Relaxed point defects in AgCuCdSnSe4 (I-4)

Each is one defect in a periodic cell, named by the atoms that it adds and removes. Nearby atoms may have rearranged, and its site needn't be the most stable one. Unless it was free, the lattice is the bulk crystal's, which may come from another functional.

One Se vacancy (Ag6Cd6Cu6Se23Sn6, charge +2), relaxed in r2SCAN+rVV10:
47
Lattice="2.9121 -8.7363 -6.0811 2.9121 8.7363 -6.0811 8.7363 -2.9121 6.0811" pbc="T T T"
Cu 5.926 -2.93 -9.05
Cu 5.387 3.27 -8.738
Se 4.254 -4.148 -7.767
Se 7.397 -1.691 -7.643
Se 4.473 1.445 -7.631
Cd 6.117 -5.382 -6.532
Cd 5.974 -0.126 -6.092
Cd 5.865 5.798 -6.053
Cd 11.554 -0.029 -5.98
Ag 8.732 -3.252 -5.929
Se 4.294 -1.348 -4.464
Se 7.449 1.392 -4.517
Se 4.308 4.387 -4.45
Se 13.312 -4.362 -4.38
Se 10.061 -1.515 -4.434
Se 7.191 -4.612 -4.319
Sn 5.69 -8.701 -3.175
Cu 2.929 0.086 -3.077
Sn 5.917 2.885 -3.109
Cu 8.803 -5.918 -3.014
Sn 5.767 -2.874 -3.033
Sn 11.661 -2.923 -2.998
Cu 8.762 0.009 -3.049
Se 7.382 -7.308 -1.686
Se 1.603 -1.353 -1.652
Se 7.332 -1.364 -1.662
Se 4.371 1.392 -1.66
Se 10.072 -10.189 -1.634
Se 4.334 -4.502 -1.617
Se 10.106 -4.456 -1.642
Se 10.128 1.4 -1.632
Se 7.384 4.443 -1.632
Ag 11.389 5.564 -0.299
Ag 5.948 -5.893 -0.09
Cd 8.732 -2.878 -0.022
Ag 5.819 -0.039 -0.008
Ag 11.669 0.023 -0.049
Ag 11.575 -5.731 0.089
Cd 8.838 2.958 0.077
Se 10.178 -7.268 1.643
Se 7.138 -4.266 1.58
Se 4.475 -1.523 1.635
Se 10.273 -1.48 1.592
Se 7.214 1.509 1.562
Cu 5.835 -2.893 3.044
Sn 8.723 -0.003 2.986
Sn 8.68 -5.734 3.065

One Se vacancy (Ag6Cd6Cu6Se23Sn6, charge -2), relaxed in r2SCAN+rVV10:
47
Lattice="2.9121 -8.7363 -6.0811 2.9121 8.7363 -6.0811 8.7363 -2.9121 6.0811" pbc="T T T"
Cu 5.904 -2.829 -9.132
Cu 5.488 3.215 -8.873
Se 4.486 -4.299 -7.814
Se 7.337 -1.619 -7.66
Se 4.464 1.47 -7.678
Cd 11.604 -0.095 -6.221
Cd 5.931 -0.123 -6.079
Ag 2.95 2.983 -6.109
Cd 5.238 -6.26 -6.023
Ag 8.649 -3.17 -5.962
Ag 3.493 -8.256 -5.565
Se 7.063 -4.689 -4.554
Se 13.364 -4.241 -4.534
Se 10.083 -1.468 -4.509
Se 4.238 -1.426 -4.48
Se 7.387 1.415 -4.503
Se 4.359 4.457 -4.484
Sn 5.479 -8.52 -3.278
Cu 8.674 -5.88 -3.135
Sn 5.784 -2.99 -3.112
Sn 11.671 -2.912 -3.083
Cu 8.697 -0.055 -3.104
Cu 2.92 0.008 -3.031
Sn 5.849 2.909 -3.003
Se 7.342 -7.283 -1.717
Se 10.103 -4.484 -1.75
Se 7.293 -1.438 -1.687
Se 10.125 1.354 -1.698
Se 4.305 -4.476 -1.593
Se 4.23 1.449 -1.603
Se 7.408 4.471 -1.602
Se 10.346 -10.363 -1.532
Se 1.491 -1.189 -1.482
Ag 11.665 -5.868 -0.117
Ag 5.984 -5.866 -0.037
Cd 8.735 -2.955 -0.031
Cd 3.01 -2.777 0.034
Ag 5.743 -0.019 -0.049
Cd 8.887 2.966 0.001
Se 10.221 -7.357 1.524
Se 7.251 1.52 1.522
Se 10.279 -1.506 1.569
Se 7.214 -4.301 1.663
Se 4.455 -1.435 1.743
Sn 8.732 0.008 3.014
Sn 8.826 -5.768 3.096
Cu 5.879 -2.825 3.132

One Se vacancy (Ag6Cd6Cu6Se23Sn6, charge -1, atomic moments summing to 0.7 μB), relaxed in r2SCAN+rVV10:
47
Lattice="2.9121 -8.7363 -6.0811 2.9121 8.7363 -6.0811 8.7363 -2.9121 6.0811" pbc="T T T"
Cu 5.88 -2.843 -9.124
Cu 5.431 3.255 -8.86
Se 4.489 -4.324 -7.767
Se 7.341 -1.582 -7.706
Se 4.452 1.476 -7.685
Cd 11.552 -0.073 -6.225
Cd 5.926 -0.108 -6.09
Ag 2.947 2.957 -6.097
Cd 5.346 -6.222 -6.001
Ag 8.655 -3.132 -5.979
Ag 3.532 -8.271 -5.565
Se 7.092 -4.652 -4.551
Se 13.365 -4.244 -4.525
Se 10.071 -1.454 -4.498
Se 4.243 -1.423 -4.496
Se 7.363 1.416 -4.471
Se 4.338 4.449 -4.469
Sn 5.519 -8.582 -3.354
Cu 8.675 -5.877 -3.136
Sn 5.774 -2.973 -3.108
Sn 11.664 -2.91 -3.086
Cu 8.719 -0.021 -3.076
Cu 2.916 -0.017 -3.032
Sn 5.832 2.918 -3.002
Se 7.28 -7.286 -1.77
Se 10.106 -4.486 -1.751
Se 7.305 -1.432 -1.692
Se 10.146 1.377 -1.672
Se 4.302 -4.496 -1.611
Se 4.259 1.407 -1.61
Se 7.387 4.463 -1.607
Se 10.355 -10.337 -1.486
Se 1.496 -1.275 -1.515
Ag 11.655 -5.86 -0.113
Ag 5.954 -5.895 -0.024
Cd 8.752 -2.942 -0.045
Cd 3.018 -2.833 0.039
Ag 5.788 -0.018 -0.036
Cd 8.876 2.981 0.013
Se 10.178 -7.318 1.527
Se 7.26 1.521 1.546
Se 7.202 -4.283 1.642
Se 10.281 -1.516 1.59
Se 4.49 -1.466 1.721
Sn 8.743 0.007 3.022
Sn 8.773 -5.755 3.071
Cu 5.909 -2.837 3.138

One Ag vacancy (Ag5Cd6Cu6Se24Sn6, charge -1), relaxed in r2SCAN+rVV10:
47
Lattice="2.9121 -8.7363 -6.0811 2.9121 8.7363 -6.0811 8.7363 -2.9121 6.0811" pbc="T T T"
Cu 5.769 -2.832 -9.207
Se 4.439 -4.275 -7.752
Se 7.228 -1.543 -7.719
Se 4.421 1.533 -7.712
Ag 2.917 -2.937 -6.074
Ag 8.744 -2.937 -6.082
Cd 5.82 -0.011 -6.082
Ag 2.916 2.936 -6.082
Cd 5.716 -5.882 -6.043
Se 4.166 -7.43 -4.592
Se 13.318 -4.224 -4.581
Se 7.322 -4.456 -4.466
Se 10.126 -1.414 -4.453
Se 4.307 4.448 -4.457
Se 4.265 -1.397 -4.428
Se 7.343 1.406 -4.443
Sn 5.79 -8.708 -3.079
Cu 2.976 -5.923 -3.119
Sn 11.692 -2.948 -3.077
Cu 8.744 -5.842 -3.049
Sn 5.813 -2.926 -3.039
Cu 2.812 -0.075 -2.969
Cu 8.747 -0.001 -3.043
Sn 5.817 2.928 -3.015
Se 4.279 -4.466 -1.653
Se 7.343 -7.228 -1.625
Se 10.146 -4.449 -1.642
Se 7.333 -1.382 -1.631
Se 4.273 1.376 -1.64
Se 10.136 1.398 -1.64
Se 7.379 4.442 -1.625
Se 10.34 -10.378 -1.495
Se 1.338 -1.277 -1.492
Cd 8.791 -8.82 -0.057
Cd 2.886 -2.841 -0.053
Ag 5.82 -5.82 -0.003
Cd 8.745 -2.916 0.012
Ag 5.792 0.002 0.004
Cd 8.839 2.975 0.068
Se 10.262 -7.362 1.634
Se 7.205 -4.315 1.646
Se 10.275 -1.499 1.635
Se 7.23 1.511 1.604
Se 4.457 -1.528 1.664
Sn 8.786 -5.797 3.065
Cu 5.916 -2.826 3.134
Sn 8.706 -0.025 3.071

One Cu vacancy (Ag6Cd6Cu5Se24Sn6, charge -1), relaxed in r2SCAN+rVV10:
47
Lattice="2.9121 -8.7363 -6.0811 2.9121 8.7363 -6.0811 8.7363 -2.9121 6.0811" pbc="T T T"
Cu 5.83 -2.924 -9.124
Se 4.477 1.557 -7.804
Se 4.429 -4.289 -7.684
Se 7.233 -1.537 -7.723
Ag 8.735 -2.911 -6.085
Cd 5.781 0.026 -6.125
Ag 2.96 2.844 -6.138
Ag 2.966 -8.691 -6.003
Cd 5.802 -5.878 -6.043
Se 7.357 -4.418 -4.452
Se 4.311 -1.415 -4.465
Se 10.122 -1.415 -4.454
Se 7.361 1.407 -4.483
Se 4.29 4.419 -4.489
Se 4.286 -7.186 -4.36
Se 13.167 -4.422 -4.439
Sn 5.821 -8.737 -3.078
Cu 8.761 0.025 -3.053
Sn 5.83 2.918 -3.067
Cu 8.72 -5.834 -3.034
Sn 5.822 -2.923 -3.009
Sn 11.658 -2.897 -2.997
Cu 2.92 -0.024 -3.046
Se 4.257 -4.466 -1.747
Se 10.138 -10.273 -1.593
Se 7.326 -7.223 -1.62
Se 10.132 -4.464 -1.624
Se 1.489 -1.362 -1.618
Se 7.358 -1.358 -1.638
Se 4.316 1.386 -1.65
Se 10.151 1.399 -1.628
Se 7.341 4.446 -1.637
Ag 5.762 -5.754 -0.066
Cd 2.96 -2.944 -0.06
Cd 8.744 -2.907 0.003
Ag 5.811 -0.004 -0.006
Cd 8.741 2.912 0.006
Cd 8.77 -8.674 0.054
Ag 11.585 -5.875 0.056
Se 7.185 -4.312 1.611
Se 4.452 -1.535 1.622
Se 10.277 -1.496 1.636
Se 7.202 1.498 1.633
Se 10.291 -7.372 1.738
Sn 8.749 -5.817 3.005
Cu 5.844 -2.902 3.045
Sn 8.736 -0.002 3.068

One Cd vacancy (Ag6Cd5Cu6Se24Sn6, charge -2), relaxed in r2SCAN+rVV10:
47
Lattice="2.9121 -8.7363 -6.0811 2.9121 8.7363 -6.0811 8.7363 -2.9121 6.0811" pbc="T T T"
Ag 5.826 -0.015 -12.133
Sn 8.673 -0.06 -9.071
Cu 5.728 2.815 -9.064
Cu 5.946 -2.828 -9.013
Se 4.412 -4.238 -7.691
Se 7.057 -1.279 -7.575
Se 4.575 1.324 -7.579
Ag 8.589 -2.824 -6.216
Ag 3.014 2.839 -6.196
Cd 5.857 -5.787 -6.082
Cd 11.609 0.011 -6.079
Cd 5.818 5.77 -6.074
Ag 8.642 2.779 -5.963
Ag 3.002 -2.773 -5.935
Se 4.545 -1.237 -4.581
Se 7.117 1.228 -4.589
Se 4.321 -7.213 -4.463
Se 10.082 -1.428 -4.476
Se 7.369 -4.379 -4.438
Se 13.174 -4.431 -4.414
Se 4.259 4.411 -4.423
Sn 5.741 -2.875 -3.076
Cu 2.994 -0.116 -3.15
Cu 8.662 0.086 -3.145
Sn 5.885 2.858 -3.107
Cu 8.744 -5.809 -3.04
Sn 11.701 -2.819 -2.993
Sn 11.653 2.896 -3.036
Cu 8.733 5.808 -3.04
Se 1.537 -1.375 -1.651
Se 7.357 -1.403 -1.653
Se 4.284 1.394 -1.667
Se 10.143 -10.265 -1.631
Se 7.312 -7.191 -1.647
Se 4.308 -4.503 -1.634
Se 10.187 -4.455 -1.64
Se 10.117 1.355 -1.649
Se 7.31 4.453 -1.614
Ag 5.817 -0.002 -0.059
Cd 8.763 -2.926 -0.02
Cd 8.748 2.933 0.008
Se 10.287 -7.338 1.625
Se 7.201 -4.347 1.609
Se 4.44 -1.509 1.623
Se 10.296 -1.507 1.62
Se 7.202 1.488 1.618
Sn 8.772 0.01 3.049

One Cd vacancy (Ag6Cd5Cu6Se24Sn6, charge -1, atomic moments summing to 0.8 μB), relaxed in r2SCAN+rVV10:
47
Lattice="2.9121 -8.7363 -6.0811 2.9121 8.7363 -6.0811 8.7363 -2.9121 6.0811" pbc="T T T"
Sn 8.672 -0.039 -9.081
Cu 5.743 2.815 -9.062
Cu 5.913 -2.828 -9.035
Se 4.401 -4.241 -7.69
Se 7.045 -1.319 -7.594
Se 4.6 1.333 -7.585
Ag 8.61 -2.825 -6.194
Ag 3.011 2.845 -6.195
Cd 5.858 -5.777 -6.079
Cd 5.82 5.774 -6.069
Ag 2.923 8.728 -6.075
Ag 8.647 2.775 -5.96
Ag 3.017 -2.767 -5.928
Se 4.543 -1.229 -4.57
Se 7.114 1.234 -4.58
Se 4.31 -7.209 -4.471
Se 10.097 -1.417 -4.47
Se 7.365 -4.373 -4.435
Se 13.176 -4.425 -4.443
Se 4.254 4.404 -4.421
Sn 5.738 -2.872 -3.067
Cu 2.991 -0.106 -3.135
Cu 8.662 0.09 -3.142
Sn 5.874 2.849 -3.086
Cu 8.746 -5.804 -3.038
Sn 11.699 -2.839 -2.996
Sn 11.662 2.893 -3.042
Cu 8.732 5.809 -3.046
Se 1.54 -1.383 -1.651
Se 7.354 -1.403 -1.651
Se 10.117 1.341 -1.65
Se 4.278 1.389 -1.652
Se 10.147 -10.267 -1.641
Se 7.307 -7.186 -1.644
Se 4.312 -4.506 -1.619
Se 10.191 -4.46 -1.635
Se 7.308 4.469 -1.618
Ag 5.818 -0.008 -0.055
Cd 8.712 -8.722 -0.01
Cd 8.757 -2.927 -0.016
Cd 8.73 2.922 0.006
Se 10.301 -7.343 1.623
Se 7.198 -4.352 1.614
Se 4.43 -1.505 1.632
Se 10.298 -1.511 1.614
Se 7.193 1.487 1.617
Sn 8.77 0.009 3.039

One Sn vacancy (Ag6Cd6Cu6Se24Sn5, charge -4), relaxed in r2SCAN+rVV10:
47
Lattice="2.9121 -8.7363 -6.0811 2.9121 8.7363 -6.0811 8.7363 -2.9121 6.0811" pbc="T T T"
Cu 5.934 -3.001 -9.198
Sn 8.739 -0.038 -9.12
Cu 5.796 2.889 -9.045
Se 4.47 -4.273 -7.673
Se 7.207 -1.526 -7.701
Se 4.388 1.521 -7.615
Cd 5.948 -6.012 -6.2
Ag 8.855 -3.006 -6.179
Cd 11.614 -0.035 -6.09
Ag 2.926 8.712 -6.085
Cd 6.033 0.118 -5.958
Ag 8.634 2.746 -5.991
Cd 5.625 5.761 -5.96
Ag 2.995 3.132 -5.942
Se 7.326 -4.417 -4.495
Se 4.298 -1.388 -4.485
Se 4.298 -7.207 -4.43
Se 13.21 -4.484 -4.434
Se 10.076 -1.415 -4.432
Se 7.229 1.534 -4.257
Se 4.474 4.303 -4.259
Cu 8.763 -5.83 -3.114
Sn 11.704 -2.895 -3.069
Cu 8.656 0.07 -3.137
Sn 5.782 -2.93 -3.046
Cu 2.997 0.101 -2.976
Sn 11.588 2.9 -2.985
Cu 8.649 5.74 -2.981
Se 4.448 1.522 -1.82
Se 7.22 4.322 -1.783
Se 10.122 -10.289 -1.668
Se 7.344 -7.18 -1.655
Se 10.142 -4.435 -1.664
Se 1.557 -1.363 -1.693
Se 4.291 -4.437 -1.568
Se 7.321 -1.389 -1.644
Se 10.1 1.318 -1.606
Ag 5.671 0.086 -0.118
Cd 8.649 3.075 -0.125
Ag 11.635 -5.837 0.01
Cd 8.729 -2.898 0
Se 7.19 -4.329 1.601
Se 4.459 -1.499 1.611
Se 10.271 -1.493 1.616
Se 7.231 1.483 1.557
Se 10.233 -7.357 1.65
Sn 8.764 0.043 3.054

One Sn vacancy (Ag6Cd6Cu6Se24Sn5, charge -3, atomic moments summing to 0.8 μB), relaxed in r2SCAN+rVV10:
47
Lattice="2.9121 -8.7363 -6.0811 2.9121 8.7363 -6.0811 8.7363 -2.9121 6.0811" pbc="T T T"
Cu 5.883 -2.969 -9.176
Sn 8.737 -0.039 -9.124
Cu 5.801 2.891 -9.05
Se 4.47 -4.288 -7.659
Se 7.207 -1.537 -7.68
Se 4.399 1.519 -7.618
Cd 5.966 -6.037 -6.197
Ag 8.849 -3.02 -6.191
Cd 11.623 -0.025 -6.092
Ag 8.653 2.768 -6.022
Ag 2.975 3.098 -5.975
Cd 5.666 5.766 -5.965
Cd 5.995 0.107 -5.939
Se 7.33 -4.421 -4.495
Se 4.287 -1.395 -4.47
Se 4.3 -7.21 -4.43
Se 13.206 -4.463 -4.44
Se 10.073 -1.429 -4.442
Se 7.301 1.506 -4.276
Se 4.398 4.338 -4.287
Cu 8.764 -5.834 -3.119
Cu 8.68 0.021 -3.096
Sn 5.792 -2.931 -3.049
Sn 11.694 -2.903 -3.042
Cu 3.002 0.1 -2.96
Sn 11.603 2.906 -2.993
Cu 8.681 5.746 -2.974
Se 4.467 1.556 -1.873
Se 7.23 4.33 -1.806
Se 10.136 -10.274 -1.663
Se 7.343 -7.184 -1.658
Se 10.133 -4.445 -1.656
Se 1.56 -1.372 -1.679
Se 4.296 -4.435 -1.574
Se 7.298 -1.384 -1.615
Se 10.091 1.339 -1.6
Ag 5.616 0.109 -0.131
Cd 8.623 3.08 -0.106
Ag 11.638 -5.836 0.011
Cd 8.734 -2.898 0.011
Ag 0.023 -0.011 -0.014
Se 7.218 1.475 1.548
Se 7.193 -4.33 1.606
Se 4.469 -1.503 1.622
Se 10.277 -1.498 1.623
Se 10.237 -7.358 1.653
Sn 8.764 0.045 3.044

One interstitial Se atom (Ag6Cd6Cu6Se25Sn6, charge -2), loosely relaxed in r2SCAN+rVV10:
49
Lattice="2.9121 -8.7363 -6.0811 2.9121 8.7363 -6.0811 8.7363 -2.9121 6.0811" pbc="T T T"
Ag 6.069 -0.139 -11.941
Cu 6.132 -2.946 -9.135
Se 7.361 -1.482 -7.706
Se 4.372 1.614 -7.701
Se 4.793 -4.228 -7.648
Cd 5.773 -0.025 -6.174
Ag 8.819 -3.019 -6.078
Cd 11.737 -0.395 -6.096
Cd 5.856 5.718 -6.075
Cd 6.046 -5.797 -6.027
Se 9.793 -6.19 -4.9
Se 4.133 4.313 -4.702
Se 7.32 1.375 -4.562
Se 4.268 -1.49 -4.546
Se 4.424 -7.182 -4.416
Se 13.239 -4.526 -4.253
Se 7.398 -4.334 -4.297
Se 10.043 -1.43 -4.336
Sn 5.611 2.8 -3.222
Sn 5.968 -8.706 -3.028
Cu 2.919 -5.808 -3.047
Sn 11.678 -2.934 -3.018
Sn 5.832 -2.8 -3.009
Cu 2.997 -0.251 -3.014
Cu 8.687 0.086 -2.98
Cu 8.867 -5.635 -2.793
Se 7.025 4.547 -2.092
Se 4.389 -4.475 -1.658
Se 1.52 -1.521 -1.65
Se 4.282 1.258 -1.678
Se 10.052 1.606 -1.699
Se 7.65 -7.335 -1.636
Se 7.258 -1.24 -1.553
Se 10.207 -4.296 -1.404
Se 9.794 6.312 -1.289
Cd 8.868 3.685 -0.379
Ag 5.927 -6.032 -0.172
Ag 11.714 -6.039 -0.158
Ag 11.222 -0.191 -0.104
Cd 8.804 -2.596 0.115
Ag 5.842 0.299 0.212
Se 8.51 0.71 1.14
Se 7.254 -4.361 1.381
Se 10.283 -7.445 1.512
Se 4.487 -1.452 1.498
Se 10.369 -1.589 1.935
Cu 5.854 -2.981 2.725
Sn 8.752 -5.857 2.873
Sn 8.727 -0.169 3.621

One interstitial Se atom (Ag6Cd6Cu6Se25Sn6, charge -1, atomic moments summing to 0.7 μB), loosely relaxed in r2SCAN+rVV10:
49
Lattice="2.9121 -8.7363 -6.0811 2.9121 8.7363 -6.0811 8.7363 -2.9121 6.0811" pbc="T T T"
Cu 5.914 -2.933 -9.086
Se 4.502 1.545 -7.815
Se 7.258 -1.491 -7.711
Se 4.497 -4.173 -7.625
Ag 3.027 3.019 -6.231
Ag 8.783 -2.875 -6.092
Cd 5.803 0.032 -6.094
Cd 5.904 -5.658 -5.997
Ag 14.462 -2.919 -6.004
Cd 11.683 -0.028 -6.039
Ag 8.682 2.967 -6.045
Se 9.628 -6.886 -4.797
Se 4.363 -7.235 -4.52
Se 4.345 -1.449 -4.456
Se 4.325 4.474 -4.513
Se 13.168 -4.507 -4.391
Se 7.509 -4.413 -4.382
Se 10.111 -1.382 -4.397
Se 7.334 1.413 -4.449
Cu 3.003 -5.819 -3.127
Sn 5.892 -2.928 -3.093
Sn 5.8 2.943 -3.058
Sn 5.875 -8.702 -3.035
Sn 11.656 -2.935 -3.03
Cu 2.909 -0.243 -2.982
Cu 8.721 0.043 -2.999
Cu 8.739 -5.871 -2.877
Se 4.083 1.52 -1.796
Se 7.314 4.564 -1.768
Se 4.343 -4.428 -1.68
Se 10.054 -10.327 -1.582
Se 10.129 -4.439 -1.617
Se 7.284 -1.36 -1.649
Se 10.095 1.469 -1.629
Se 7.322 -7.195 -1.525
Se 1.463 -1.424 -1.542
Ag 5.537 0.048 -0.312
Ag 11.62 -5.798 0.002
Cd 3.031 -2.883 0.015
Cd 8.739 -2.823 -0.005
Cd 8.63 3.079 -0.028
Se 8.52 0.174 1.231
Se 10.769 -1.867 1.295
Se 10.284 -7.314 1.638
Se 7.238 -4.281 1.587
Se 4.528 -1.41 1.598
Sn 8.723 -5.817 3.026
Cu 5.872 -2.866 2.957
Sn 9.457 -0.659 3.462

One interstitial Ag atom (Ag7Cd6Cu6Se24Sn6, charge +1), relaxed in r2SCAN+rVV10:
49
Lattice="2.9121 -8.7363 -6.0811 2.9121 8.7363 -6.0811 8.7363 -2.9121 6.0811" pbc="T T T"
Cu 5.721 -2.887 -9.105
Sn 8.738 -0.02 -9.08
Se 7.177 -1.535 -7.708
Se 4.465 1.629 -7.676
Se 4.54 -4.493 -7.627
Ag 8.699 -2.873 -6.092
Cd 5.82 0.017 -6.066
Ag 8.732 2.846 -6.124
Ag 2.918 2.942 -6.042
Cd 5.847 5.796 -6.045
Cd 5.995 -5.955 -5.873
Se 13.212 -4.235 -4.507
Se 4.301 -1.46 -4.505
Se 10.075 -1.319 -4.507
Se 4.276 -7.251 -4.403
Se 7.448 -4.395 -4.396
Se 7.323 1.439 -4.443
Se 4.255 4.468 -4.424
Cu 2.946 -0.072 -3.096
Cu 8.745 0.076 -3.067
Cu 2.923 -5.764 -3.047
Cu 8.873 -5.842 -3.04
Ag 11.659 -5.845 -3.039
Sn 5.836 -2.915 -3.037
Sn 11.636 -2.702 -3.032
Sn 5.794 2.946 -3.032
Cu 8.709 5.774 -3.01
Se 7.374 -7.185 -1.666
Se 7.359 -1.345 -1.676
Se 4.252 1.391 -1.687
Se 10.083 -10.318 -1.606
Se 4.335 -4.445 -1.624
Se 10.064 -4.234 -1.579
Se 1.575 -1.424 -1.648
Se 10.155 1.376 -1.622
Se 7.302 4.45 -1.586
Ag 5.635 -0.144 -0.156
Ag 11.655 -5.823 -0.143
Ag 0.17 0.098 -0.141
Cd 8.758 -8.676 -0.002
Cd 8.745 2.912 -0.019
Cd 8.539 -2.818 0.14
Se 7.168 1.313 1.544
Se 10.311 -7.29 1.594
Se 10.307 -1.568 1.603
Se 7.133 -4.39 1.658
Se 4.451 -1.525 1.668
Sn 8.758 -5.833 3.041
Sn 8.763 -0.16 3.074

One interstitial Cd atom (Ag6Cd7Cu6Se24Sn6, charge +2), relaxed in r2SCAN+rVV10:
49
Lattice="2.9121 -8.7363 -6.0811 2.9121 8.7363 -6.0811 8.7363 -2.9121 6.0811" pbc="T T T"
Cu 5.909 -2.828 -9.156
Cu 5.772 2.908 -9.128
Se 7.25 -1.478 -7.702
Se 4.401 1.573 -7.663
Se 4.622 -4.072 -7.546
Ag 8.732 -2.875 -6.094
Ag 14.515 -2.903 -6.101
Cd 5.851 0.049 -6.079
Ag 8.633 2.871 -6.102
Cd 5.727 5.777 -6.145
Cd 11.54 0.013 -6.033
Cd 5.886 -5.773 -5.936
Ag 2.955 -2.894 -5.887
Se 4.235 -7.196 -4.478
Se 13.197 -4.431 -4.478
Se 4.258 4.403 -4.47
Se 7.415 -4.343 -4.382
Se 10.075 -1.423 -4.4
Se 4.321 -1.303 -4.4
Se 7.387 1.381 -4.384
Cu 8.754 -5.87 -3.082
Sn 11.717 -2.878 -3.067
Cu 2.823 0.054 -3.081
Sn 5.864 2.97 -3.065
Sn 5.773 -8.626 -3.005
Sn 5.776 -2.904 -3.024
Cu 8.787 0.025 -2.963
Sn 11.652 2.918 -2.993
Cu 8.728 5.804 -3.026
Se 10.342 -4.627 -1.748
Se 4.172 1.549 -1.735
Se 10.145 -10.165 -1.617
Se 7.341 -7.147 -1.625
Se 4.267 -4.458 -1.649
Se 7.376 -1.406 -1.568
Se 1.493 -1.323 -1.638
Se 10.173 1.378 -1.572
Se 7.354 4.476 -1.59
Ag 5.459 -0.05 -0.288
Cd 8.867 -3.241 -0.233
Cd 8.735 2.896 0.012
Ag 11.566 -0.093 0.1
Cd 7.179 -1.414 1.373
Se 10.214 -7.337 1.639
Se 7.187 -4.352 1.566
Se 4.308 -1.509 1.626
Se 7.229 1.401 1.647
Se 10.047 -1.477 1.685
Sn 8.903 0.244 3.326

One interstitial Cd atom (Ag6Cd7Cu6Se24Sn6, charge +1, atomic moments summing to 0.7 μB), relaxed in r2SCAN+rVV10:
49
Lattice="2.9121 -8.7363 -6.0811 2.9121 8.7363 -6.0811 8.7363 -2.9121 6.0811" pbc="T T T"
Cu 5.933 -2.797 -9.208
Cu 5.772 2.895 -9.139
Se 7.282 -1.448 -7.74
Se 4.407 1.543 -7.685
Se 4.837 -3.889 -7.399
Ag 8.716 -2.875 -6.103
Cd 11.526 -0.054 -6.073
Cd 5.825 -0.004 -6.084
Ag 8.63 2.874 -6.082
Cd 5.75 5.771 -6.14
Cd 5.943 -5.769 -5.943
Ag 2.955 -2.955 -5.866
Se 4.26 -7.184 -4.5
Se 13.201 -4.426 -4.519
Se 4.239 4.391 -4.499
Se 10.059 -1.436 -4.385
Se 4.293 -1.308 -4.37
Se 7.342 1.374 -4.402
Se 7.435 -4.332 -4.347
Cu 8.756 -5.856 -3.056
Sn 11.716 -2.91 -3.079
Cu 2.734 0.015 -3.091
Sn 5.792 2.929 -3.065
Cu 8.652 5.781 -3.069
Sn 5.813 -8.606 -3.028
Sn 5.778 -2.9 -3.02
Cu 8.716 -0.004 -2.97
Sn 11.617 2.896 -3.017
Sn 11.883 -8.375 -2.614
Se 10.361 -4.649 -1.731
Se 4.267 -4.472 -1.66
Se 4.145 1.468 -1.734
Se 10.051 -10.252 -1.64
Se 7.347 -7.131 -1.61
Se 1.458 -1.373 -1.632
Se 10.123 1.366 -1.604
Se 7.29 4.447 -1.628
Se 7.366 -1.445 -1.543
Cd 8.948 -3.195 -0.196
Ag 5.635 0.085 -0.212
Ag 11.609 -11.593 -0.05
Ag 11.548 -0.095 0.044
Cd 8.697 2.902 -0.009
Cd 7.262 -1.361 1.52
Se 10.181 -7.378 1.626
Se 7.19 -4.34 1.552
Se 4.325 -1.479 1.577
Se 10.052 -1.485 1.645
Se 7.194 1.463 1.618

One interstitial Sn atom (Ag6Cd6Cu6Se24Sn7, charge +4), loosely relaxed in r2SCAN+rVV10:
49
Lattice="2.9121 -8.7363 -6.0811 2.9121 8.7363 -6.0811 8.7363 -2.9121 6.0811" pbc="T T T"
Cu 5.801 -2.8 -9.156
Sn 8.747 -0.027 -9.081
Se 4.538 -4.591 -7.741
Se 7.176 -1.51 -7.686
Se 4.544 1.709 -7.653
Ag 3.027 -2.95 -6.173
Ag 8.687 2.832 -6.16
Ag 8.648 -2.846 -6.049
Cd 5.858 0.054 -6.034
Ag 2.963 2.882 -5.97
Cd 6.026 -6.05 -5.737
Se 13.036 -4.243 -4.483
Se 4.36 -1.462 -4.504
Se 9.987 -1.224 -4.542
Se 4.245 4.537 -4.485
Se 4.209 -7.308 -4.384
Se 7.472 -4.411 -4.381
Se 7.296 1.504 -4.408
Cu 2.945 -5.707 -3.083
Cu 2.968 -0.12 -3.102
Cu 8.732 0.177 -3.053
Sn 5.73 3.002 -3.059
Cu 8.846 -5.872 -3.03
Sn 5.859 -2.92 -3.008
Sn 11.613 -2.408 -3.02
Cu 8.677 5.738 -3.023
Sn 11.664 -5.853 -2.94
Se 7.36 -7.179 -1.657
Se 7.382 -1.305 -1.677
Se 4.159 1.459 -1.715
Se 4.338 -4.432 -1.629
Se 10.137 -4.183 -1.61
Se 1.604 -1.418 -1.63
Se 10.28 1.312 -1.636
Se 7.203 4.514 -1.59
Se 9.999 -10.443 -1.515
Cd 8.726 2.871 -0.339
Ag 5.608 -0.074 -0.209
Ag 0.141 -0.005 -0.099
Cd 8.751 -8.635 0
Cd 3.023 -2.896 0.049
Cd 8.35 -2.837 0.18
Se 10.338 -1.728 1.503
Se 10.327 -7.274 1.559
Se 7.318 1.271 1.621
Se 7.075 -4.465 1.686
Se 4.534 -1.455 1.666
Sn 8.807 -5.808 3.03
Sn 8.792 -0.517 3.099
